Relaxed crystal structures

CuMg2O3 (C2/m), relaxed in HSE06:
{"group": "C2/m", "cell": {"a": 9.273, "b": 4.119, "c": 3.037, "beta": 102.84}, "sites": [["Cu", "2a", 0, 0, 0], ["Mg", "4i", 0.3322, 0, 0.3317], ["O", "2b", 0, 0.5, 0], ["O", "4i", 0.1724, 0, 0.7148]]}

Mg2NiO3 (Immm), relaxed in HSE06:
{"group": "Immm", "cell": {"a": 2.968, "b": 4.189, "c": 8.865}, "sites": [["Ni", "2a", 0, 0, 0], ["Mg", "4i", 0, 0, 0.3348], ["O", "2d", 0.5, 0, 0.5], ["O", "4j", 0.5, 0, 0.1677]]}

Li2PtO3 (C2/m), relaxed in HSE06:
{"group": "C2/m", "cell": {"a": 5.173, "b": 8.951, "c": 5.079, "beta": 109.92}, "sites": [["Pt", "4g", 0, 0.1667, 0], ["Li", "2b", 0, 0.5, 0], ["Li", "2c", 0, 0, 0.5], ["Li", "4h", 0, 0.6629, 0.5], ["O", "4i", 0.2292, 0, 0.2331], ["O", "8j", 0.2508, 0.3257, 0.23]]}

Mg2VO3 (Immm), relaxed in HSE06:
{"group": "Immm", "cell": {"a": 2.966, "b": 4.252, "c": 9.042}, "sites": [["V", "2a", 0, 0, 0], ["Mg", "4i", 0, 0, 0.3336], ["O", "2d", 0.5, 0, 0.5], ["O", "4j", 0.5, 0, 0.1729]]}

Mg2NiO3 (P4/mmm), relaxed in HSE06:
{"group": "P4/mmm", "cell": {"a": 8.884, "c": 4.19}, "sites": [["Ni", "4j", 0.1665, 0.1665, 0], ["Ni", "1b", 0, 0, 0.5], ["Ni", "1c", 0.5, 0.5, 0], ["Mg", "4n", 0.1679, 0.5, 0], ["Mg", "4m", 0.3307, 0, 0.5], ["Mg", "4k", 0.3337, 0.3337, 0.5], ["O", "1a", 0, 0, 0], ["O", "4l", 0.3335, 0, 0], ["O", "4j", 0.3336, 0.3336, 0], ["O", "4k", 0.1668, 0.1668, 0.5], ["O", "4o", 0.167, 0.5, 0.5], ["O", "1d", 0.5, 0.5, 0.5]]}

MgNi2O3 (Fm-3m), relaxed in HSE06:
{"group": "Fm-3m", "cell": {"a": 12.55}, "sites": [["Ni", "24e", 0.167, 0, 0], ["Ni", "48i", 0.5, 0.1668, 0.1668], ["Mg", "32f", 0.1655, 0.1655, 0.1655], ["Mg", "4b", 0.5, 0.5, 0.5], ["O", "4a", 0, 0, 0], ["O", "48h", 0, 0.1664, 0.1664], ["O", "24e", 0.3334, 0, 0], ["O", "32f", 0.3331, 0.3331, 0.3331]]}

Mg2ZnO3 (P4/mmm), relaxed in HSE06:
{"group": "P4/mmm", "cell": {"a": 8.969, "c": 4.227}, "sites": [["Zn", "4j", 0.1672, 0.1672, 0], ["Zn", "1b", 0, 0, 0.5], ["Zn", "1c", 0.5, 0.5, 0], ["Mg", "4n", 0.1679, 0.5, 0], ["Mg", "4m", 0.3331, 0, 0.5], ["Mg", "4k", 0.3341, 0.3341, 0.5], ["O", "1a", 0, 0, 0], ["O", "4l", 0.3372, 0, 0], ["O", "4j", 0.3336, 0.3336, 0], ["O", "4k", 0.1684, 0.1684, 0.5], ["O", "4o", 0.1677, 0.5, 0.5], ["O", "1d", 0.5, 0.5, 0.5]]}

Mg2NiO3 (P4/mmm), relaxed in HSE06:
{"group": "P4/mmm", "cell": {"a": 4.19, "c": 12.564}, "sites": [["Ni", "2f", 0, 0.5, 0], ["Ni", "2g", 0, 0, 0.1663], ["Mg", "2h", 0.5, 0.5, 0.1637], ["Mg", "4i", 0, 0.5, 0.3319], ["Mg", "1b", 0, 0, 0.5], ["Mg", "1d", 0.5, 0.5, 0.5], ["O", "1a", 0, 0, 0], ["O", "1c", 0.5, 0.5, 0], ["O", "4i", 0, 0.5, 0.1657], ["O", "2g", 0, 0, 0.3332], ["O", "2h", 0.5, 0.5, 0.332], ["O", "2e", 0, 0.5, 0.5]]}

Ni2MnO3 (Fm-3m), relaxed in HSE06:
{"group": "Fm-3m", "cell": {"a": 12.793}, "sites": [["Ni", "24e", 0.1667, 0, 0], ["Ni", "48i", 0.5, 0.166, 0.166], ["Mn", "32f", 0.1661, 0.1661, 0.1661], ["Mn", "4b", 0.5, 0.5, 0.5], ["O", "4a", 0, 0, 0], ["O", "48h", 0, 0.1666, 0.1666], ["O", "24e", 0.3291, 0, 0], ["O", "32f", 0.3383, 0.3383, 0.3383]]}

MgNi2O3 (Fm-3m), relaxed in r2SCAN:
{"group": "Fm-3m", "cell": {"a": 12.523}, "sites": [["Ni", "24e", 0.167, 0, 0], ["Ni", "48i", 0.5, 0.1666, 0.1666], ["Mg", "32f", 0.1653, 0.1653, 0.1653], ["Mg", "4b", 0.5, 0.5, 0.5], ["O", "4a", 0, 0, 0], ["O", "48h", 0, 0.1663, 0.1663], ["O", "24e", 0.3333, 0, 0], ["O", "32f", 0.3333, 0.3333, 0.3333]]}

MgNi2O3 (Immm), relaxed in HSE06:
{"group": "Immm", "cell": {"a": 2.965, "b": 4.182, "c": 8.838}, "sites": [["Mg", "2a", 0, 0, 0], ["Ni", "4i", 0, 0, 0.3327], ["O", "2d", 0.5, 0, 0.5], ["O", "4j", 0.5, 0, 0.1663]]}

MgNi2O3 (P4/mmm), relaxed in HSE06:
{"group": "P4/mmm", "cell": {"a": 4.18, "c": 12.527}, "sites": [["Mg", "1a", 0, 0, 0], ["Mg", "1c", 0.5, 0.5, 0], ["Mg", "2g", 0, 0, 0.3336], ["Ni", "4i", 0, 0.5, 0.167], ["Ni", "2h", 0.5, 0.5, 0.3332], ["Ni", "2e", 0, 0.5, 0.5], ["O", "2f", 0, 0.5, 0], ["O", "2g", 0, 0, 0.1668], ["O", "2h", 0.5, 0.5, 0.167], ["O", "4i", 0, 0.5, 0.3334], ["O", "1b", 0, 0, 0.5], ["O", "1d", 0.5, 0.5, 0.5]]}
